Relaxed structures: F-43m BN(111)B on R-3c CaCO3(0001)

8 cells of BN(111)B on 2 of CaCO3(0001), with [10-1] along [11-20]; the film is strained by −1.9% and −1.9% in the plane and +0.3% along its normal. The learned potential PET-MAD placed the film on the substrate, for up to three pairs of terminations. DFT then relaxed up to 6 Å on each side of the interface, with the rest of the substrate held and the rest of the film rigid, and the same atoms of each slab alone.

The strained slab of F-43m BN(111)B alone (72 B and 72 N atoms), relaxed in r2SCAN+rVV10:
144
Lattice="-2.5032 4.3357 0 -7.5096 -4.3357 0 0 0 30.72" pbc="T T F"
B -8.731 -1.176 6.645
B -4.977 0.992 6.645
N -4.964 -1.89 7.217
N -7.517 -1.846 7.151
N -8.706 0.21 7.151
N -6.148 0.317 7.205
N -3.763 0.322 7.15
N -1.208 0.277 7.218
N -4.95 2.378 7.15
N -2.392 2.484 7.206
B -6.195 -2.602 7.53
B -2.44 -0.434 7.529
B -7.39 -0.401 7.736
B -3.634 1.767 7.736
B -4.957 -0.544 7.782
B -1.201 1.624 7.782
B -6.297 1.779 7.782
B -2.542 3.945 7.782
N -6.23 -2.622 9.265
N -2.475 -0.454 9.264
N -7.446 -0.434 9.283
N -4.956 -0.445 9.316
N -6.211 1.73 9.316
N -3.691 1.734 9.284
N -1.2 1.722 9.317
N -2.456 3.897 9.316
B -7.454 -3.329 9.83
B -8.713 -1.165 9.821
B -6.209 -1.182 9.816
B -3.699 -1.16 9.83
B -7.476 1.012 9.816
B -4.958 1.003 9.821
B -2.453 0.985 9.816
B -3.721 3.18 9.816
N -7.463 -3.334 11.383
N -8.715 -1.166 11.383
N -6.211 -1.166 11.383
N -3.708 -1.166 11.383
N -7.463 1.002 11.383
N -4.96 1.002 11.383
N -2.457 1.002 11.383
N -3.708 3.17 11.383
B -7.463 -1.888 11.909
B -4.959 -1.888 11.909
B -8.714 0.28 11.909
B -6.211 0.28 11.909
B -3.708 0.28 11.909
B -1.204 0.28 11.909
B -4.959 2.447 11.909
B -2.456 2.447 11.909
N -7.463 -1.889 13.474
N -4.96 -1.889 13.474
N -8.715 0.279 13.474
N -6.211 0.279 13.474
N -3.708 0.279 13.474
N -1.205 0.279 13.474
N -4.96 2.447 13.474
N -2.457 2.447 13.474
B -6.211 -2.611 14
B -7.463 -0.443 14
B -4.959 -0.443 14
B -2.456 -0.443 14
B -6.211 1.725 14
B -3.708 1.725 14
B -1.204 1.725 14
B -2.456 3.892 14
N -6.211 -2.611 15.565
N -7.463 -0.443 15.565
N -4.96 -0.444 15.565
N -2.457 -0.443 15.565
N -6.211 1.724 15.565
N -3.708 1.724 15.565
N -1.205 1.724 15.565
N -2.457 3.892 15.565
B -7.463 -3.334 16.091
B -8.714 -1.166 16.091
B -6.211 -1.166 16.091
B -3.708 -1.166 16.091
B -7.463 1.002 16.091
B -4.959 1.002 16.091
B -2.456 1.002 16.091
B -3.708 3.17 16.091
N -7.463 -3.334 17.656
N -8.715 -1.166 17.656
N -6.211 -1.166 17.656
N -3.708 -1.166 17.656
N -7.463 1.002 17.656
N -4.96 1.002 17.656
N -2.457 1.002 17.656
N -3.708 3.17 17.656
B -7.463 -1.888 18.182
B -4.959 -1.888 18.182
B -8.714 0.28 18.182
B -6.211 0.28 18.182
B -3.708 0.28 18.182
B -1.204 0.28 18.182
B -4.959 2.447 18.182
B -2.456 2.447 18.182
N -7.463 -1.889 19.747
N -4.96 -1.889 19.747
N -8.715 0.279 19.747
N -6.211 0.279 19.747
N -3.708 0.279 19.747
N -1.205 0.279 19.747
N -4.96 2.447 19.747
N -2.457 2.447 19.747
B -6.211 -2.611 20.273
B -7.463 -0.443 20.273
B -4.959 -0.443 20.273
B -2.456 -0.443 20.273
B -6.211 1.725 20.273
B -3.708 1.725 20.273
B -1.204 1.725 20.273
B -2.456 3.892 20.273
N -6.21 -2.609 21.827
N -7.461 -0.441 21.845
N -4.959 -0.442 21.846
N -2.455 -0.441 21.845
N -6.21 1.723 21.846
N -3.707 1.726 21.827
N -1.204 1.723 21.846
N -2.456 3.894 21.846
B -8.713 -1.165 22.281
B -3.707 -1.165 22.281
B -7.47 -3.337 22.387
B -6.211 -1.155 22.387
B -7.453 0.998 22.387
B -4.966 0.998 22.387
B -2.447 0.998 22.387
B -3.708 3.181 22.387
N -6.211 -1.196 23.95
N -3.708 3.139 23.95
N -7.435 -3.317 23.956
N -8.714 -1.164 24.019
N -3.707 -1.164 24.019
N -7.492 1.022 23.952
N -4.932 1.019 23.956
N -2.486 1.022 23.952
B -5.002 -1.909 24.15
B -2.499 2.426 24.15
B -7.419 -1.911 24.152
B -8.714 0.331 24.152
B -3.707 0.331 24.152
B -4.916 2.424 24.152

The interface (72 B, 14 C, 14 Ca, 72 N and 42 O atoms), relaxed in r2SCAN+rVV10:
214
Lattice="-2.5032 4.3357 0 -7.5096 -4.3357 0 0 0 51.2" pbc="T T F"
O -6.296 1.671 6.582
O -7.723 -0.042 6.695
C -7.487 1.228 6.678
O -5.986 -2.305 6.867
Ca -5.353 -0.203 7.638
Ca -7.192 -4.101 7.895
O -1.798 -0.315 8.84
C -2.506 -1.393 9.002
O -4.446 1.788 9.018
O -8.847 -1.484 9.168
O -3.778 -1.274 9.182
C -7.573 -1.455 9.363
O -6.941 -0.341 9.371
O -6.945 -2.558 9.528
Ca -2.572 1.363 10.496
Ca -4.93 -2.81 10.641
O -5.652 -1.118 12.002
O -8.722 0 12.002
C -5.006 0 12.002
O -3.716 0 12.002
C 0 0 12.002
O -5.652 1.118 12.002
O -0.645 1.118 12.002
O -3.149 3.218 12.002
Ca -7.51 -1.445 13.401
Ca -2.503 -1.445 13.401
O -6.297 -2.89 14.8
C -5.006 -2.89 14.8
O -4.361 -1.773 14.8
O -6.864 0.327 14.8
O -1.858 0.327 14.8
O -3.794 1.445 14.8
C -2.503 1.445 14.8
O -1.858 2.563 14.8
Ca -5.006 0 16.198
Ca 0 0 16.198
O -8.155 -2.563 17.596
C -7.51 -1.445 17.596
O -6.219 -1.445 17.596
C -2.503 -1.445 17.596
O -8.155 -0.327 17.596
O -3.149 -0.327 17.596
O -5.652 1.773 17.596
O -3.716 2.89 17.596
Ca -5.006 -2.89 18.995
Ca -2.503 1.445 18.995
O -4.192 -1.033 20.185
O -6.243 -0.157 20.189
C -4.97 -0.012 20.258
O -6.906 -3.21 20.36
O -4.441 1.161 20.392
C -0.028 0.011 20.482
O -1.881 3.233 20.514
O -1.314 0.016 20.567
Ca -2.618 -1.488 21.841
Ca -7.438 -1.406 21.839
O -5.166 -1.727 22.663
O -6.353 0.814 22.736
C -7.527 1.338 22.822
O -8.557 0.587 22.975
O -2.943 0.372 23.34
C -2.527 1.58 23.529
O -1.271 1.81 23.638
O -3.389 2.538 23.658
Ca -4.9 -0.154 24.346
Ca -7.489 -4.193 24.83
O -4.048 -2.166 25.14
O -6.56 -1.936 25.279
O -7.46 0.031 25.334
B -7.36 1.451 25.863
C -6.883 -0.952 25.971
B -4.125 2.058 26.858
N -7.879 -3.012 27.323
N -5.294 -2.949 27.32
N -1.628 -0.89 27.327
N -6.615 -0.819 27.327
N -9.127 -0.813 27.355
N -5.296 1.374 27.412
N -2.929 1.374 27.355
N -4.13 -0.791 27.452
B -1.591 0.631 27.735
B -6.641 -3.723 27.813
B -7.967 -1.61 27.855
B -5.319 -1.535 27.889
B -6.595 0.647 27.878
B -2.777 2.851 27.936
B -2.952 -1.481 27.965
B -4.11 0.542 28.006
N -6.612 -3.705 29.444
N -7.871 -1.549 29.444
N -6.611 0.621 29.437
N -1.627 0.618 29.421
N -5.381 -1.545 29.464
N -2.865 -1.538 29.496
N -4.107 0.633 29.517
N -2.859 2.798 29.472
B -6.626 -2.274 29.977
B -4.124 -2.265 29.995
B -7.883 -0.103 29.967
B -5.366 -0.102 30
B -2.851 -0.091 30.008
B -0.361 -0.083 29.97
B -4.11 2.08 30.01
B -1.608 2.059 29.978
N -6.617 -2.265 31.552
N -4.114 -2.265 31.552
N -7.869 -0.097 31.552
N -5.366 -0.097 31.552
N -2.862 -0.097 31.552
N -0.359 -0.097 31.552
N -4.114 2.07 31.552
N -1.611 2.07 31.552
B -7.868 -2.987 32.077
B -5.365 -2.987 32.077
B -9.12 -0.82 32.077
B -6.617 -0.82 32.077
B -4.114 -0.82 32.077
B -1.61 -0.82 32.077
B -5.365 1.348 32.077
B -2.862 1.348 32.077
N -7.869 -2.988 33.643
N -5.366 -2.988 33.643
N -9.12 -0.82 33.643
N -6.617 -0.82 33.643
N -4.114 -0.82 33.643
N -1.611 -0.82 33.643
N -5.365 1.348 33.643
N -2.862 1.348 33.643
B -6.617 -3.71 34.168
B -7.868 -1.542 34.168
B -5.365 -1.542 34.168
B -2.862 -1.542 34.168
B -6.617 0.626 34.168
B -4.114 0.626 34.168
B -1.61 0.626 34.168
B -2.862 2.793 34.168
N -6.617 -3.71 35.734
N -7.869 -1.543 35.734
N -5.366 -1.543 35.734
N -2.862 -1.543 35.734
N -6.617 0.625 35.734
N -4.114 0.625 35.734
N -1.611 0.625 35.734
N -2.862 2.793 35.734
B -6.617 -2.265 36.26
B -4.114 -2.265 36.26
B -7.868 -0.097 36.26
B -5.365 -0.097 36.26
B -2.862 -0.097 36.26
B -0.359 -0.097 36.26
B -4.114 2.071 36.26
B -1.61 2.071 36.26
N -6.617 -2.265 37.825
N -4.114 -2.265 37.825
N -7.869 -0.097 37.825
N -5.366 -0.097 37.825
N -2.862 -0.097 37.825
N -0.359 -0.097 37.825
N -4.114 2.07 37.825
N -1.611 2.07 37.825
B -7.868 -2.987 38.351
B -5.365 -2.987 38.351
B -9.12 -0.82 38.351
B -6.617 -0.82 38.351
B -4.114 -0.82 38.351
B -1.61 -0.82 38.351
B -5.365 1.348 38.351
B -2.862 1.348 38.351
N -7.869 -2.988 39.916
N -5.366 -2.988 39.916
N -9.12 -0.82 39.916
N -6.617 -0.82 39.916
N -4.114 -0.82 39.916
N -1.611 -0.82 39.916
N -5.365 1.348 39.916
N -2.862 1.348 39.916
B -6.617 -3.71 40.441
B -7.868 -1.542 40.441
B -5.365 -1.542 40.441
B -2.862 -1.542 40.441
B -6.617 0.626 40.441
B -4.114 0.626 40.441
B -1.61 0.626 40.441
B -2.862 2.793 40.441
N -6.616 -3.712 42.015
N -7.868 -1.541 42.015
N -5.364 -1.541 42.014
N -2.862 -1.541 42.015
N -6.616 0.627 41.995
N -4.112 0.624 42.015
N -1.609 0.627 41.995
N -2.86 2.795 42.014
B -6.616 -2.264 42.449
B -4.113 2.071 42.449
B -4.113 -2.254 42.555
B -7.875 -0.101 42.556
B -5.356 -0.101 42.556
B -2.869 -0.101 42.556
B -0.349 -0.101 42.556
B -1.61 2.082 42.555
N -4.114 -2.296 44.118
N -7.841 -0.08 44.125
N -5.395 -0.077 44.121
N -2.835 -0.08 44.125
N -0.388 -0.077 44.121
N -1.611 2.04 44.118
N -6.616 -2.263 44.188
N -4.113 2.073 44.188
B -7.911 -3.008 44.319
B -5.322 -3.01 44.321
B -6.616 -0.769 44.321
B -1.61 -0.769 44.321
B -5.408 1.327 44.319
B -2.818 1.325 44.321

The interface (72 B, 14 C, 14 Ca, 72 N and 42 O atoms), relaxed in r2SCAN+rVV10:
214
Lattice="-2.5032 4.3357 0 -7.5096 -4.3357 0 0 0 51.84" pbc="T T F"
O -6.296 1.671 6.509
O -7.723 -0.042 6.622
C -7.487 1.228 6.606
O -5.986 -2.305 6.795
Ca -5.353 -0.203 7.566
Ca -7.192 -4.101 7.822
O -1.798 -0.315 8.768
C -2.506 -1.393 8.93
O -4.446 1.788 8.946
O -8.847 -1.484 9.095
O -3.778 -1.274 9.109
C -7.573 -1.455 9.29
O -6.941 -0.341 9.299
O -6.945 -2.558 9.455
Ca -2.572 1.363 10.423
Ca -4.93 -2.81 10.569
O -5.652 -1.118 11.93
O -8.722 0 11.93
C -5.006 0 11.93
O -3.716 0 11.93
C 0 0 11.93
O -5.652 1.118 11.93
O -0.645 1.118 11.93
O -3.149 3.218 11.93
Ca -7.51 -1.445 13.329
Ca -2.503 -1.445 13.329
O -6.297 -2.89 14.727
C -5.006 -2.89 14.727
O -4.361 -1.773 14.727
O -6.864 0.327 14.727
O -1.858 0.327 14.727
O -3.794 1.445 14.727
C -2.503 1.445 14.727
O -1.858 2.563 14.727
Ca -5.006 0 16.125
Ca 0 0 16.125
O -8.155 -2.563 17.524
C -7.51 -1.445 17.524
O -6.219 -1.445 17.524
C -2.503 -1.445 17.524
O -8.155 -0.327 17.524
O -3.149 -0.327 17.524
O -5.652 1.773 17.524
O -3.716 2.89 17.524
Ca -5.006 -2.89 18.922
Ca -2.503 1.445 18.922
O -7.106 -3.147 20.017
O -1.343 -0.164 20.25
O -6.133 -0.021 20.215
C -0.067 0.01 20.181
O -9.301 -1.015 20.252
O -4.256 -1.209 20.372
C -4.866 -0.075 20.387
O -4.183 1.006 20.58
Ca -7.43 -1.413 21.58
Ca -4.922 2.835 21.809
O -8.135 0.854 22.294
O -1.381 1.405 22.792
C -4.952 -2.594 22.877
O -5.452 -1.393 23.035
O -6.245 1.524 23.293
C -2.477 1.135 23.353
O -3.411 2.018 23.548
O -2.699 -0.069 23.791
O -8.048 -0.774 24.436
O -6.958 -2.804 24.649
C -7.513 -1.795 24.592
Ca -4.982 0.151 24.708
Ca -3.02 3.825 24.942
N -6.464 0.344 26.942
O -7.746 -1.831 27.009
N -5.224 -1.809 26.952
N -9.017 0.32 26.977
N -3.987 0.343 26.975
N -1.473 0.325 26.975
N -2.748 2.523 26.971
B -6.465 -2.59 27.405
B -7.763 -0.349 27.403
B -1.482 1.786 27.417
B -5.25 -0.394 27.491
B -2.714 -0.107 27.535
B -6.751 1.637 27.507
B -3.739 1.666 27.544
B -2.717 3.961 27.516
N -2.73 -0.399 29.036
N -6.477 1.79 29.025
N -3.996 1.794 29.039
N -6.491 -2.55 29.051
N -7.739 -0.389 29.051
N -5.237 -0.385 29.074
N -1.476 1.787 29.05
N -2.734 3.951 29.086
B -7.731 -3.271 29.572
B -8.984 -1.103 29.571
B -6.494 -1.11 29.567
B -3.999 -1.108 29.564
B -7.762 1.047 29.569
B -5.245 1.048 29.564
B -2.709 1.074 29.584
B -3.971 3.237 29.574
N -7.738 -3.277 31.143
N -8.989 -1.109 31.143
N -6.486 -1.109 31.143
N -3.983 -1.109 31.143
N -7.738 1.059 31.143
N -5.234 1.059 31.143
N -2.731 1.059 31.143
N -3.983 3.227 31.143
B -7.737 -1.831 31.668
B -5.234 -1.831 31.668
B -8.989 0.336 31.668
B -6.486 0.336 31.668
B -3.982 0.336 31.668
B -1.479 0.336 31.668
B -5.234 2.504 31.668
B -2.731 2.504 31.668
N -7.738 -1.832 33.234
N -5.234 -1.832 33.234
N -8.989 0.336 33.234
N -6.486 0.336 33.234
N -3.983 0.336 33.234
N -1.48 0.336 33.234
N -5.234 2.504 33.234
N -2.731 2.504 33.234
B -6.486 -2.554 33.759
B -7.737 -0.386 33.759
B -5.234 -0.386 33.759
B -2.731 -0.386 33.759
B -6.486 1.782 33.759
B -3.982 1.782 33.759
B -1.479 1.782 33.759
B -2.731 3.95 33.759
N -6.486 -2.554 35.325
N -7.737 -0.386 35.325
N -5.234 -0.386 35.325
N -2.731 -0.386 35.325
N -6.486 1.781 35.325
N -3.983 1.781 35.325
N -1.48 1.781 35.325
N -2.731 3.949 35.325
B -7.737 -3.276 35.85
B -8.989 -1.109 35.85
B -6.486 -1.109 35.85
B -3.982 -1.109 35.85
B -7.737 1.059 35.85
B -5.234 1.059 35.85
B -2.731 1.059 35.85
B -3.982 3.227 35.85
N -7.738 -3.277 37.416
N -8.989 -1.109 37.416
N -6.486 -1.109 37.416
N -3.983 -1.109 37.416
N -7.738 1.059 37.416
N -5.234 1.059 37.416
N -2.731 1.059 37.416
N -3.983 3.227 37.416
B -7.737 -1.831 37.941
B -5.234 -1.831 37.941
B -8.989 0.336 37.941
B -6.486 0.336 37.941
B -3.982 0.336 37.941
B -1.479 0.336 37.941
B -5.234 2.504 37.941
B -2.731 2.504 37.941
N -7.738 -1.832 39.507
N -5.234 -1.832 39.507
N -8.989 0.336 39.507
N -6.486 0.336 39.507
N -3.983 0.336 39.507
N -1.48 0.336 39.507
N -5.234 2.504 39.507
N -2.731 2.504 39.507
B -6.486 -2.554 40.032
B -7.737 -0.386 40.032
B -5.234 -0.386 40.032
B -2.731 -0.386 40.032
B -6.486 1.782 40.032
B -3.982 1.782 40.032
B -1.479 1.782 40.032
B -2.731 3.95 40.032
N -6.486 -2.575 41.59
N -7.757 -0.375 41.591
N -5.216 -0.375 41.591
N -2.751 -0.375 41.591
N -3.983 1.761 41.59
N -2.713 3.961 41.591
N -6.488 1.782 41.673
N -1.481 1.782 41.673
B -6.486 -1.108 41.992
B -3.983 3.228 41.992
B -7.737 -3.276 42.147
B -8.99 -1.107 42.146
B -3.983 -1.107 42.146
B -7.74 1.059 42.146
B -5.234 1.06 42.147
B -2.733 1.059 42.146
N -6.485 -1.108 43.392
N -3.982 3.227 43.392
N -7.727 -3.282 43.92
N -8.99 -1.097 43.922
N -3.984 -1.097 43.922
N -7.749 1.052 43.923
N -5.223 1.054 43.92
N -2.743 1.052 43.923
B -8.99 0.336 44.057
B -3.984 0.336 44.057
B -7.549 -1.72 44.305
B -5.422 -1.723 44.307
B -6.486 0.119 44.306
B -1.479 0.119 44.306
B -5.045 2.615 44.305
B -2.919 2.613 44.307
N -6.485 -1.107 45.379
N -3.982 3.228 45.379

The strained slab of F-43m BN(111)B alone (72 B and 72 N atoms), relaxed in r2SCAN+rVV10:
144
Lattice="-2.5032 4.3357 0 -7.5096 -4.3357 0 0 0 32" pbc="T T F"
N -5.111 -1.987 6.803
N -8.881 0.152 6.802
N -6.346 0.154 6.804
N -3.874 0.154 6.802
N -1.339 0.153 6.802
N -2.607 2.348 6.802
B -6.126 -2.865 7.299
B -5.109 -0.56 7.283
B -7.614 -0.289 7.299
B -2.607 -0.287 7.299
B -6.597 1.473 7.298
B -3.623 1.472 7.299
B -1.591 1.471 7.3
B -2.607 3.774 7.283
N -6.379 -2.717 8.848
N -7.615 -0.579 8.849
N -2.607 -0.581 8.848
N -6.344 1.617 8.848
N -3.875 1.618 8.848
N -1.337 1.618 8.849
N -5.11 -0.56 8.893
N -2.607 3.775 8.894
B -7.612 -3.459 9.373
B -8.873 -1.279 9.374
B -6.355 -1.278 9.373
B -3.866 -1.279 9.373
B -7.614 0.886 9.386
B -5.109 0.877 9.373
B -2.606 0.884 9.385
B -3.851 3.057 9.374
N -7.613 -3.451 10.95
N -8.864 -1.283 10.95
N -6.361 -1.283 10.95
N -3.858 -1.283 10.95
N -7.613 0.885 10.95
N -5.109 0.885 10.95
N -2.606 0.885 10.95
N -3.858 3.052 10.95
B -7.612 -2.006 11.475
B -5.109 -2.006 11.475
B -8.864 0.162 11.475
B -6.361 0.162 11.475
B -3.857 0.162 11.475
B -1.354 0.162 11.475
B -5.109 2.33 11.475
B -2.606 2.33 11.475
N -7.613 -2.006 13.041
N -5.109 -2.006 13.041
N -8.864 0.162 13.041
N -6.361 0.162 13.041
N -3.858 0.162 13.041
N -1.355 0.162 13.041
N -5.109 2.33 13.041
N -2.606 2.33 13.041
B -6.361 -2.728 13.566
B -7.612 -0.56 13.566
B -5.109 -0.56 13.566
B -2.606 -0.56 13.566
B -6.361 1.608 13.566
B -3.857 1.608 13.566
B -1.354 1.608 13.566
B -2.606 3.775 13.566
N -6.361 -2.728 15.132
N -7.613 -0.561 15.132
N -5.109 -0.561 15.132
N -2.606 -0.561 15.132
N -6.361 1.607 15.132
N -3.858 1.607 15.132
N -1.355 1.607 15.132
N -2.606 3.775 15.132
B -7.612 -3.451 15.657
B -8.864 -1.283 15.657
B -6.361 -1.283 15.657
B -3.857 -1.283 15.657
B -7.612 0.885 15.657
B -5.109 0.885 15.657
B -2.606 0.885 15.657
B -3.857 3.053 15.657
N -7.613 -3.451 17.223
N -8.864 -1.283 17.223
N -6.361 -1.283 17.223
N -3.858 -1.283 17.223
N -7.613 0.885 17.223
N -5.109 0.885 17.223
N -2.606 0.885 17.223
N -3.858 3.052 17.223
B -7.612 -2.006 17.748
B -5.109 -2.006 17.748
B -8.864 0.162 17.748
B -6.361 0.162 17.748
B -3.857 0.162 17.748
B -1.354 0.162 17.748
B -5.109 2.33 17.748
B -2.606 2.33 17.748
N -7.613 -2.006 19.314
N -5.109 -2.006 19.314
N -8.864 0.162 19.314
N -6.361 0.162 19.314
N -3.858 0.162 19.314
N -1.355 0.162 19.314
N -5.109 2.33 19.314
N -2.606 2.33 19.314
B -6.361 -2.728 19.839
B -7.612 -0.56 19.839
B -5.109 -0.56 19.839
B -2.606 -0.56 19.839
B -6.361 1.608 19.839
B -3.857 1.608 19.839
B -1.354 1.608 19.839
B -2.606 3.775 19.839
N -6.361 -2.749 21.398
N -7.632 -0.549 21.398
N -5.091 -0.549 21.398
N -2.626 -0.549 21.398
N -3.858 1.587 21.398
N -2.588 3.787 21.398
N -6.363 1.608 21.48
N -1.356 1.608 21.48
B -6.361 -1.282 21.799
B -3.858 3.054 21.799
B -7.612 -3.45 21.954
B -8.865 -1.281 21.953
B -3.858 -1.281 21.953
B -7.615 0.885 21.953
B -5.109 0.886 21.954
B -2.608 0.885 21.953
N -6.361 -1.283 23.199
N -3.857 3.053 23.199
N -7.602 -3.456 23.727
N -8.865 -1.271 23.73
N -3.859 -1.271 23.73
N -7.624 0.878 23.73
N -5.099 0.88 23.727
N -2.618 0.878 23.73
B -8.865 0.161 23.864
B -3.859 0.162 23.864
B -7.424 -1.894 24.112
B -5.298 -1.897 24.114
B -6.361 -0.055 24.113
B -1.355 -0.055 24.113
B -4.92 2.441 24.112
B -2.794 2.438 24.114
N -6.36 -1.281 25.186
N -3.857 3.054 25.186
